Relaxed structures from a DFT study of the asymmetric 55.9° tilt grain boundary about [110], (-1 1 11)/(-7 7 5) in CsCl-type NiAl

They can include metastable forms and reference structures, such as a clean host or a free molecule. Learned potentials proposed many of the starting structures, and made any amorphous part.

A form of the boundary (187 Al and 187 Ni atoms), relaxed in r2SCAN:
374
Lattice="4.05 0 -0.0006 2.025 22.4582 0.0032 0.0175 7.9324 48.9517" pbc="T T T"
Al 3.038 11.229 0
Ni 3.038 21.452 0.121
Al 1.013 9.221 0.259
Ni 5.062 19.442 0.374
Al 3.038 7.213 0.52
Ni 3.037 17.436 0.64
Al 1.013 5.208 0.777
Ni 5.062 15.426 0.896
Al 3.038 3.196 1.036
Ni 3.037 13.42 1.161
Al 1.012 1.182 1.29
Ni 1.013 11.409 1.414
Al 5.063 21.629 1.544
Ni 3.037 9.403 1.668
Al 3.037 19.625 1.801
Ni 1.013 7.4 1.938
Al 5.062 17.618 2.058
Ni 3.038 5.389 2.191
Al 3.037 15.612 2.316
Ni 1.013 3.377 2.451
Al 5.062 13.6 2.578
Ni 3.037 1.359 2.704
Al 3.038 11.591 2.841
Ni 3.037 21.81 2.96
Al 1.013 9.589 3.102
Ni 5.063 19.807 3.223
Al 3.038 7.583 3.358
Ni 3.037 17.801 3.475
Al 1.013 5.573 3.608
Ni 5.062 15.79 3.731
Al 3.038 3.555 3.863
Ni 3.037 13.785 3.987
Al 1.012 1.541 4.121
Ni 1.013 11.78 4.26
Al 5.062 21.989 4.385
Ni 3.038 9.777 4.528
Al 3.037 19.989 4.646
Ni 1.013 7.764 4.785
Al 5.062 17.983 4.894
Ni 3.038 5.742 5.024
Al 3.037 15.973 5.152
Ni 1.012 3.732 5.268
Al 5.062 13.974 5.419
Ni 3.037 1.723 5.531
Al 3.038 11.97 5.688
Ni 3.037 22.184 5.81
Al 1.013 9.964 5.943
Ni 5.063 20.171 6.086
Al 3.038 7.936 6.186
Ni 3.037 18.151 6.31
Al 1.013 5.915 6.44
Ni 5.062 16.168 6.586
Al 3.037 3.908 6.699
Ni 3.037 14.172 6.843
Al 1.012 1.921 6.957
Ni 1.012 12.173 7.124
Al 5.063 22.364 7.217
Ni 3.038 10.141 7.381
Al 3.038 20.333 7.48
Ni 1.013 8.099 7.589
Al 5.062 18.345 7.735
Ni 3.038 6.076 7.858
Al 3.037 16.352 8.011
Ni 1.013 4.096 8.126
Al 5.062 14.381 8.26
Ni 3.038 2.107 8.4
Al 3.038 12.356 8.523
Ni 3.038 22.563 8.619
Al 1.013 10.314 8.754
Ni 5.062 20.508 8.884
Al 3.038 8.254 8.983
Ni 3.037 18.458 9.181
Al 1.012 6.261 9.299
Ni 5.062 16.615 9.49
Al 3.038 4.282 9.567
Ni 3.037 14.628 9.705
Al 1.013 2.279 9.817
Ni 1.012 12.549 9.906
Al 5.062 22.731 10.019
Ni 3.038 10.43 10.157
Ni 1.013 8.421 10.347
Al 3.038 20.682 10.256
Al 5.062 18.731 10.625
Ni 3.037 6.446 10.75
Ni 1.013 4.515 11.029
Al 5.062 14.798 11.007
Ni 3.038 2.459 11.224
Al 3.038 16.823 11.183
Al 3.038 12.649 11.31
Ni 3.037 22.808 11.445
Al 1.013 10.67 11.545
Ni 5.063 20.878 11.551
Al 3.038 8.567 11.75
Al 3.038 4.699 12.412
Al 1.013 6.671 12.387
Ni 1.013 13.116 12.543
Al 1.013 2.55 12.613
Ni 3.038 14.81 12.579
Ni 3.038 10.564 12.802
Al 3.038 19.556 12.814
Al 5.063 23.072 12.805
Al 5.063 15.83 13.484
Ni 3.039 7.341 13.772
Ni 3.038 2.895 13.934
Ni 1.013 4.589 13.91
Ni 1.012 11.205 13.922
Ni 3.038 17.203 13.913
Ni 5.062 20.759 13.879
Al 3.038 12.616 14.08
Al 1.015 8.9 14.218
Al 3.037 22.015 14.291
Al 5.063 18.459 14.625
Ni 5.062 13.744 14.893
Al 3.039 5.278 15.047
Ni 5.062 23.183 15.178
Ni 3.039 10.297 15.258
Al 3.038 15.065 15.263
Ni 3.039 19.716 15.329
Ni 1.014 6.737 15.446
Al 3.038 24.63 15.39
Ni 5.063 16.31 15.889
Al 1.015 11.593 16.102
Al 3.04 8.002 16.169
Al 5.064 21.015 16.182
Ni 3.037 3.21 16.36
Al 3.039 17.572 16.511
Ni 3.04 12.916 16.574
Al 1.014 4.577 16.762
Ni 1.015 9.26 16.803
Ni 3.039 22.375 16.775
Al 5.065 14.174 17.214
Ni 5.064 18.812 17.152
Ni 3.039 5.829 17.431
Al 5.065 23.576 17.503
Al 3.04 10.613 17.653
Ni 3.041 15.435 17.78
Al 3.04 20.111 17.866
Al 1.015 7.123 18.018
Ni 3.04 24.886 18.015
Ni 1.016 11.974 18.413
Al 5.066 16.687 18.391
Ni 5.065 21.398 18.576
Al 3.04 3.697 18.693
Ni 3.041 8.395 18.672
Al 3.041 13.228 18.985
Ni 3.041 17.933 19.034
Al 3.041 22.681 19.232
Ni 1.016 4.972 19.279
Al 1.016 9.687 19.368
Ni 5.067 14.501 19.632
Al 5.066 19.206 19.678
Al 3.041 6.245 19.895
Ni 5.066 23.974 19.882
Ni 3.041 10.995 20.079
Al 3.041 15.769 20.225
Ni 3.041 20.479 20.348
Ni 1.016 7.508 20.538
Al 3.041 25.244 20.481
Al 1.016 12.279 20.787
Ni 5.066 17.019 20.863
Al 5.066 21.769 21.024
Ni 3.042 4.058 21.117
Al 3.041 8.789 21.179
Ni 3.041 13.576 21.405
Al 3.042 18.308 21.502
Al 1.016 5.336 21.732
Ni 3.041 23.059 21.675
Ni 1.016 10.061 21.853
Al 5.067 14.841 22.053
Ni 5.066 19.58 22.159
Al 5.066 24.332 22.316
Ni 3.041 6.604 22.363
Al 3.041 11.353 22.534
Ni 3.042 16.12 22.664
Al 3.042 20.867 22.816
Ni 3.041 25.614 22.93
Al 1.017 7.883 23.006
Ni 1.016 12.642 23.201
Al 5.067 17.396 23.313
Ni 5.067 22.148 23.484
Al 3.042 4.424 23.567
Ni 3.042 9.157 23.664
Al 3.042 13.919 23.843
Ni 3.043 18.68 23.958
Al 3.042 23.426 24.124
Ni 1.017 5.701 24.182
Al 1.017 10.441 24.325
Ni 5.067 15.199 24.475
Al 5.068 19.958 24.626
Al 3.043 6.973 24.827
Ni 5.067 24.697 24.768
Ni 3.042 11.719 24.993
Al 3.043 16.479 25.108
Ni 3.043 21.241 25.287
Al 3.043 25.975 25.383
Ni 1.018 8.25 25.466
Al 1.018 13.002 25.637
Ni 5.068 17.756 25.75
Al 5.068 22.515 25.944
Ni 3.044 4.784 26.02
Al 3.043 9.531 26.135
Ni 3.043 14.278 26.286
Al 3.044 19.045 26.416
Al 1.018 6.066 26.635
Ni 3.044 23.794 26.587
Ni 1.019 10.819 26.792
Al 5.068 15.557 26.897
Ni 5.069 20.337 27.097
Al 5.068 25.063 27.218
Ni 3.044 7.339 27.275
Al 3.043 12.09 27.449
Ni 3.043 16.823 27.545
Al 3.044 21.61 27.771
Ni 3.043 26.341 27.834
Al 1.019 8.629 27.927
Ni 1.019 13.379 28.088
Al 5.068 18.119 28.163
Ni 5.069 22.89 28.413
Al 3.044 5.154 28.469
Ni 3.044 9.92 28.602
Al 3.043 14.629 28.725
Ni 3.044 19.403 28.872
Ni 1.019 6.425 29.068
Al 3.044 24.153 29.056
Al 1.019 11.193 29.272
Ni 1.018 15.897 29.318
Al 5.069 20.712 29.583
Al 3.044 7.718 29.718
Ni 5.069 25.426 29.672
Ni 3.044 12.466 29.917
Al 3.043 17.17 29.965
Ni 3.044 22.003 30.279
Al 3.044 26.702 30.257
Ni 1.019 9 30.374
Ni 5.068 18.424 30.538
Al 1.019 13.711 30.559
Ni 3.045 5.512 30.935
Al 5.07 23.275 30.933
Al 3.045 10.288 31.084
Ni 3.044 14.964 31.17
Al 3.045 19.785 31.297
Al 1.02 6.823 31.448
Ni 3.046 24.569 31.519
Al 1.02 16.225 31.737
Ni 1.021 11.586 31.799
Ni 5.07 21.138 32.147
Ni 3.045 8.024 32.175
Al 5.071 25.821 32.188
Al 3.046 12.826 32.439
Ni 3.045 17.482 32.376
Ni 3.048 27.189 32.59
Al 1.02 9.384 32.768
Al 5.069 18.805 32.849
Al 3.045 22.396 32.781
Ni 1.021 14.089 33.061
Ni 5.071 23.662 33.504
Al 3.047 5.769 33.56
Ni 3.046 10.682 33.621
Al 3.047 15.334 33.688
Ni 3.046 20.101 33.692
Ni 1.022 7.216 33.773
Al 3.046 25.121 33.903
Ni 1.022 16.655 34.058
Al 1.021 11.939 34.326
Al 3.047 8.383 34.659
Al 5.07 21.498 34.732
Al 3.047 17.782 34.871
Ni 3.047 13.196 35.038
Ni 5.073 19.193 35.029
Ni 5.072 25.809 35.041
Ni 3.047 27.503 35.016
Ni 1.022 9.64 35.071
Ni 3.046 23.057 35.178
Al 1.022 14.569 35.466
Al 1.022 7.326 36.146
Al 3.047 10.843 36.136
Ni 3.047 19.835 36.148
Al 5.072 27.849 36.338
Ni 3.047 15.588 36.371
Ni 5.072 17.283 36.408
Al 3.047 25.699 36.539
Al 5.072 23.727 36.563
Al 3.046 21.832 37.2
Ni 1.022 9.521 37.399
Al 5.072 19.729 37.405
Ni 3.048 7.59 37.505
Al 3.047 17.75 37.64
Ni 3.047 27.939 37.726
Al 3.047 13.575 37.767
Al 1.023 15.6 37.943
Ni 5.072 25.883 37.922
Ni 3.048 23.952 38.201
Al 1.023 11.667 38.325
Ni 5.072 21.978 38.603
Al 3.047 9.716 38.694
Ni 3.047 19.968 38.794
Al 1.022 7.668 38.931
Ni 5.072 17.85 39.045
Al 5.072 28.119 39.134
Ni 3.048 15.77 39.246
Al 3.047 26.117 39.384
Ni 1.023 13.784 39.46
Al 5.072 24.138 39.652
Ni 3.048 11.94 39.77
Al 3.047 22.145 39.967
Ni 1.022 9.891 40.066
Al 5.072 20.085 40.197
Ni 3.047 7.836 40.332
Al 3.047 18.043 40.428
Ni 3.047 28.292 40.551
Al 1.023 16.017 40.69
Ni 5.072 26.302 40.824
Al 3.048 14.047 40.94
Ni 3.047 24.322 41.092
Al 1.023 12.053 41.215
Ni 5.072 22.299 41.361
Al 3.047 10.066 41.471
Ni 3.047 20.258 41.569
Al 1.022 8.035 41.734
Ni 5.072 18.226 41.826
Al 5.072 28.478 41.994
Ni 3.048 16.226 42.107
Al 3.047 26.49 42.252
Ni 1.023 14.23 42.364
Al 5.072 24.483 42.51
Ni 3.048 12.248 42.641
Al 3.047 22.462 42.764
Ni 1.022 10.228 42.865
Al 5.072 20.435 43.007
Ni 3.047 8.214 43.141
Al 3.047 18.428 43.262
Ni 3.047 28.675 43.419
Al 1.023 16.425 43.531
Ni 5.072 26.666 43.683
Al 3.048 14.425 43.798
Ni 3.047 24.656 43.927
Al 1.023 12.415 44.056
Ni 5.072 22.634 44.166
Al 3.047 10.409 44.304
Ni 3.047 20.621 44.422
Al 1.022 8.409 44.565
Ni 5.072 18.618 44.691
Al 5.072 28.858 44.83
Ni 3.048 16.614 44.963
Al 3.047 26.843 45.087
Ni 1.023 14.609 45.219
Al 5.072 24.826 45.342
Ni 3.048 12.598 45.475
Al 3.047 22.815 45.592
Ni 1.022 10.591 45.727
Al 5.072 20.81 45.848
Ni 3.047 8.588 45.99
Al 3.047 18.808 46.109
Ni 3.048 29.039 46.247
Al 1.023 16.798 46.372
Ni 5.072 27.022 46.499
Al 3.048 14.787 46.635
Ni 3.047 25.01 46.759
Al 1.023 12.78 46.892
Ni 5.072 22.998 47.012
Al 3.048 10.773 47.15
Ni 3.047 20.995 47.282
Al 1.022 8.77 47.406
Ni 5.072 18.99 47.536
Al 5.073 29.216 47.66
Ni 3.048 16.979 47.789
Al 3.047 27.202 47.915
Ni 1.023 14.973 48.054
Al 5.072 25.191 48.173
Ni 3.048 12.962 48.31
Al 3.047 23.185 48.431
Ni 1.023 10.956 48.576
Al 5.072 21.178 48.692
Ni 3.047 8.946 48.829

A form of the boundary (190 Al and 190 Ni atoms), relaxed in r2SCAN:
380
Lattice="4.05 0 -0.0015 2.025 22.4582 0.0084 0.007 -2.19 49.6351" pbc="T T T"
Al 3.038 11.229 0
Ni 3.038 21.452 0.134
Al 1.012 9.214 0.241
Ni 5.063 19.445 0.409
Al 3.038 7.205 0.49
Al 1.012 5.2 0.748
Ni 3.038 17.44 0.671
Ni 5.062 15.437 0.931
Al 3.037 3.199 1.007
Ni 3.037 13.423 1.174
Al 1.012 1.187 1.278
Ni 5.062 11.405 1.413
Al 5.063 21.633 1.559
Ni 3.037 9.394 1.65
Al 3.038 19.628 1.834
Ni 1.013 7.39 1.908
Al 5.062 17.624 2.101
Ni 3.037 5.387 2.176
Ni 1.012 3.371 2.427
Al 3.037 15.618 2.35
Al 5.062 13.599 2.588
Ni 3.037 1.369 2.683
Al 3.037 11.584 2.827
Ni 3.037 21.827 2.969
Al 1.012 9.574 3.075
Al 3.037 7.577 3.328
Ni 5.062 19.823 3.263
Ni 3.037 17.812 3.539
Al 1.012 5.568 3.579
Al 3.037 3.556 3.838
Ni 5.062 15.781 3.777
Ni 3.037 13.766 3.995
Al 1.012 1.553 4.124
Ni 5.062 11.755 4.242
Al 5.062 22.027 4.408
Ni 3.037 9.764 4.492
Al 3.037 20.023 4.673
Ni 1.012 7.762 4.757
Al 5.062 17.977 4.932
Ni 3.037 5.738 4.989
Al 3.037 15.954 5.186
Ni 1.012 3.738 5.255
Al 5.062 13.924 5.426
Ni 3.037 1.768 5.538
Al 3.037 11.941 5.675
Ni 1.012 -0.217 5.862
Al 1.012 9.94 5.915
Ni 5.062 20.211 6.091
Al 3.037 7.926 6.157
Ni 3.037 18.17 6.342
Al 1.011 5.928 6.391
Ni 5.062 16.075 6.603
Al 3.036 3.937 6.69
Ni 3.036 14.102 6.851
Al 1.012 1.991 6.995
Ni 5.062 12.096 7.123
Al 3.037 -0.007 7.27
Ni 3.037 10.127 7.335
Al 3.037 20.412 7.487
Ni 1.012 8.118 7.566
Al 5.062 18.293 7.695
Ni 3.036 6.051 7.798
Al 3.036 16.291 8.031
Ni 1.011 4.182 8.148
Al 5.062 14.22 8.281
Ni 3.037 2.332 8.498
Al 3.037 12.267 8.572
Ni 1.012 0.216 8.663
Al 1.012 10.271 8.775
Ni 5.061 20.509 8.907
Al 3.037 8.256 8.96
Ni 3.036 18.539 9.024
Al 1.011 6.335 9.157
Ni 5.061 16.302 9.384
Al 1.011 2.48 9.81
Ni 3.037 14.51 9.777
Ni 5.062 12.442 9.995
Al 3.037 0.355 10.067
Al 3.037 4.571 10.063
Ni 3.036 10.332 10.229
Ni 1.012 8.402 10.324
Al 3.037 20.908 10.262
Al 5.061 18.373 10.355
Al 5.061 14.639 11.166
Al 3.036 16.568 11.315
Ni 1.012 0.79 11.364
Ni 3.036 2.45 11.395
Ni 1.01 5.774 11.382
Al 3.037 12.532 11.399
Ni 3.036 18.92 11.501
Al 3.036 7.185 11.632
Al 1.011 10.594 11.591
Al 5.061 20.218 12.027
Al 1.011 3.471 12.35
Ni 1.01 8.284 12.699
Ni 5.061 12.887 12.733
Ni 3.036 21.267 12.724
Ni 3.036 4.853 12.806
Ni 3.037 14.546 12.767
Ni 5.061 17.788 12.784
Al 3.036 0.275 12.906
Al 3.036 9.594 13.132
Al 1.011 6.069 13.712
Al 3.036 19.108 13.744
Ni 1.011 1.361 13.753
Al 5.061 15.448 13.792
Ni 5.06 10.746 13.986
Al 3.036 2.704 14.146
Al 3.035 12.217 14.22
Ni 3.037 7.36 14.254
Ni 3.037 16.775 14.281
Ni 5.061 20.493 14.379
Ni 1.01 3.895 14.837
Al 1.011 8.62 15.044
Al 3.036 21.727 14.999
Ni 5.06 13.327 15.151
Al 5.061 18.116 15.238
Ni 3.036 0.567 15.473
Al 3.035 5.19 15.455
Ni 3.036 9.981 15.616
Al 3.035 14.664 15.581
Al 1.01 1.796 16.125
Ni 1.01 6.45 16.134
Ni 3.035 19.512 16.06
Al 5.061 11.214 16.314
Ni 5.06 15.908 16.279
Ni 3.035 3.049 16.705
Al 5.06 20.788 16.728
Al 3.035 7.749 16.775
Ni 3.036 12.515 16.843
Al 3.035 17.208 16.948
Al 1.01 4.309 17.33
Ni 1.009 -0.382 17.364
Ni 1.01 9.037 17.445
Al 5.06 13.775 17.522
Ni 5.06 18.504 17.674
Al 3.034 0.88 17.932
Ni 3.035 5.573 17.963
Al 3.034 10.317 18.082
Ni 3.035 15.044 18.139
Al 3.034 19.819 18.44
Ni 1.01 2.136 18.56
Al 1.009 6.851 18.608
Ni 5.059 11.596 18.722
Al 5.059 16.316 18.782
Ni 5.059 21.137 19.117
Al 3.034 3.413 19.17
Ni 3.034 8.127 19.253
Al 3.034 12.864 19.333
Ni 3.034 17.582 19.456
Al 1.009 -0.051 19.758
Ni 1.009 4.672 19.801
Al 1.009 9.407 19.898
Ni 5.059 14.132 19.975
Al 5.059 18.884 20.144
Ni 3.034 1.234 20.372
Al 3.034 5.953 20.433
Ni 3.033 10.682 20.542
Al 3.034 15.407 20.615
Ni 3.034 20.183 20.85
Al 1.008 2.504 21.006
Ni 1.009 7.226 21.08
Al 5.058 11.957 21.175
Ni 5.058 16.68 21.26
Al 5.058 21.479 21.52
Ni 3.033 3.778 21.628
Al 3.033 8.503 21.713
Ni 3.033 13.231 21.8
Al 3.033 17.965 21.924
Ni 1.008 0.313 22.178
Al 1.008 5.049 22.266
Ni 1.008 9.775 22.361
Al 5.058 14.502 22.446
Ni 5.058 19.251 22.59
Al 3.033 1.593 22.813
Ni 3.033 6.326 22.895
Al 3.032 11.054 22.998
Ni 3.032 15.779 23.079
Al 3.033 20.546 23.271
Ni 1.008 2.87 23.455
Al 1.008 7.595 23.543
Ni 5.057 12.325 23.635
Al 5.057 17.052 23.728
Ni 3.032 -0.616 23.943
Al 3.032 4.146 24.09
Ni 3.032 8.872 24.174
Al 3.032 13.599 24.27
Ni 3.032 18.33 24.373
Al 1.007 0.672 24.604
Ni 1.007 5.417 24.727
Al 5.057 10.144 24.817
Ni 5.057 14.872 24.909
Al 5.057 19.617 25.032
Ni 3.032 1.959 25.263
Al 3.032 6.689 25.366
Ni 3.032 11.417 25.462
Al 3.031 16.143 25.546
Ni 3.031 20.904 25.693
Al 1.007 3.236 25.908
Ni 1.006 7.964 26.001
Al 5.056 12.694 26.093
Ni 5.056 17.419 26.181
Al 3.031 -0.257 26.365
Ni 3.031 4.509 26.557
Al 3.031 9.234 26.638
Ni 3.031 13.962 26.741
Al 3.031 18.696 26.823
Ni 1.006 1.037 27.046
Al 1.006 5.786 27.19
Ni 5.056 10.513 27.275
Al 5.056 15.239 27.37
Ni 5.056 19.975 27.458
Al 3.031 2.324 27.713
Ni 3.031 7.057 27.836
Al 3.03 11.786 27.923
Ni 3.031 16.51 28.008
Al 1.006 -1.19 28.116
Ni 1.005 3.609 28.376
Al 1.006 8.332 28.461
Ni 5.055 13.062 28.556
Al 5.055 17.785 28.63
Ni 3.03 0.106 28.786
Al 3.03 4.882 29.021
Ni 3.031 9.606 29.094
Al 3.03 14.336 29.203
Ni 3.03 19.055 29.264
Al 1.005 1.405 29.492
Ni 1.005 6.156 29.661
Al 5.055 10.882 29.738
Ni 5.055 15.616 29.835
Al 5.055 20.339 29.878
Ni 3.03 2.707 30.18
Al 3.03 7.424 30.303
Ni 3.03 12.161 30.383
Ni 1.005 -0.848 30.519
Al 3.029 16.876 30.466
Al 1.004 3.973 30.854
Ni 1.005 8.692 30.914
Al 5.055 13.438 31.028
Ni 5.054 18.153 31.076
Al 3.029 0.469 31.196
Ni 3.029 5.244 31.497
Al 3.029 9.971 31.554
Ni 3.029 14.715 31.673
Al 3.029 19.408 31.704
Ni 1.004 1.785 31.962
Al 1.004 6.514 32.114
Ni 5.054 11.251 32.191
Al 5.054 15.979 32.306
Ni 5.054 20.67 32.272
Al 3.029 3.08 32.688
Ni 3.028 7.774 32.793
Al 1.004 -0.5 32.908
Al 3.029 12.54 32.861
Ni 3.029 17.239 32.931
Al 1.003 9.075 33.322
Ni 1.003 4.38 33.357
Ni 5.054 13.838 33.502
Al 5.053 18.492 33.511
Ni 3.029 0.777 33.576
Ni 3.028 10.307 34.02
Al 3.029 5.624 34.055
Al 3.028 15.098 34.181
Ni 3.028 19.721 34.163
Al 1.003 2.172 34.398
Ni 1.003 6.961 34.485
Al 3.028 -1.438 34.637
Al 5.053 11.668 34.592
Ni 5.053 16.394 34.799
Ni 1.003 -0.205 35.257
Ni 3.027 3.513 35.355
Al 3.028 8.071 35.416
Ni 3.027 12.928 35.382
Al 3.028 17.584 35.49
Ni 5.053 9.543 35.649
Al 1.002 4.84 35.844
Al 3.027 1.181 35.892
Al 5.052 14.22 35.924
Ni 5.053 18.927 35.883
Al 3.028 10.695 36.504
Al 3.028 20.013 36.731
Ni 3.027 15.435 36.83
Ni 3.028 -0.979 36.912
Ni 1.003 2.5 36.852
Ni 3.027 5.742 36.869
Ni 1.003 7.401 36.903
Ni 5.053 12.005 36.937
Al 5.052 16.818 37.286
Al 1.003 0.071 37.609
Al 5.052 9.695 38.045
Al 3.028 13.103 38.004
Ni 3.028 1.369 38.135
Al 3.027 7.756 38.237
Ni 3.027 17.838 38.241
Al 3.027 3.72 38.321
Ni 5.053 14.514 38.254
Ni 5.052 19.499 38.272
Al 1.002 5.649 38.47
Al 1.002 1.915 39.281
Ni 5.052 11.886 39.312
Al 3.027 -0.619 39.374
Ni 3.027 9.957 39.407
Ni 1.002 7.847 39.641
Al 3.027 15.717 39.573
Al 3.027 19.933 39.569
Al 5.052 17.808 39.826
Ni 3.027 5.779 39.859
Ni 1.002 3.987 40.252
Al 5.052 13.953 40.479
Ni 3.027 1.749 40.612
Ni 1.002 -0.221 40.729
Al 3.027 12.032 40.676
Al 5.052 10.018 40.861
Ni 5.052 20.072 40.973
Al 3.027 8.022 41.064
Ni 3.027 17.956 41.138
Al 1.002 6.068 41.356
Ni 5.052 16.107 41.488
Al 3.027 3.997 41.605
Ni 3.027 14.237 41.838
Al 1.002 1.995 41.941
Al 3.027 -0.123 42.149
Ni 5.052 12.17 42.07
Ni 3.026 10.161 42.301
Al 3.027 20.296 42.366
Ni 1.002 8.192 42.513
Al 5.052 18.297 42.641
Ni 3.027 6.187 42.785
Al 3.027 16.352 42.946
Ni 1.002 4.213 43.033
Al 5.052 14.361 43.245
Ni 3.027 2.119 43.295
Ni 1.001 0.078 43.545
Al 3.027 12.362 43.479
Al 5.051 10.349 43.721
Ni 5.052 20.505 43.774
Al 3.027 8.348 43.961
Ni 3.027 18.52 44.098
Al 1.002 6.365 44.21
Al 3.027 4.334 44.45
Ni 5.052 16.55 44.381
Ni 3.027 14.55 44.647
Al 1.002 2.311 44.704
Ni 5.052 12.527 44.879
Al 3.026 0.266 44.963
Ni 3.027 10.525 45.144
Al 1.002 -1.738 45.228
Ni 1.002 8.533 45.394
Al 5.052 18.736 45.512
Ni 3.027 6.522 45.641
Al 3.027 16.732 45.798
Ni 1.002 4.507 45.859
Ni 3.027 2.477 46.098
Al 5.052 14.721 46.057
Al 3.026 12.712 46.308
Ni 1.001 0.465 46.373
Al 5.052 10.715 46.561
Ni 3.026 -1.538 46.667
Al 3.027 8.705 46.809
Al 1.001 6.689 47.048
Ni 3.027 18.919 46.953
Ni 5.052 16.918 47.209
Al 3.026 4.67 47.286
Al 1.001 2.664 47.535
Ni 3.027 14.902 47.46
Ni 5.051 12.898 47.728
Al 3.026 0.661 47.802
Ni 3.027 10.894 47.986
Al 1.001 -1.345 48.077
Ni 1.001 8.883 48.223
Al 5.051 19.102 48.358
Ni 3.026 6.866 48.462
Al 3.026 17.089 48.629
Ni 1.001 4.851 48.705
Al 5.051 15.089 48.888
Ni 3.026 2.849 48.965
Al 3.026 13.084 49.146
Ni 1.001 0.843 49.227
Al 5.051 11.074 49.395
Ni 3.026 -1.163 49.502
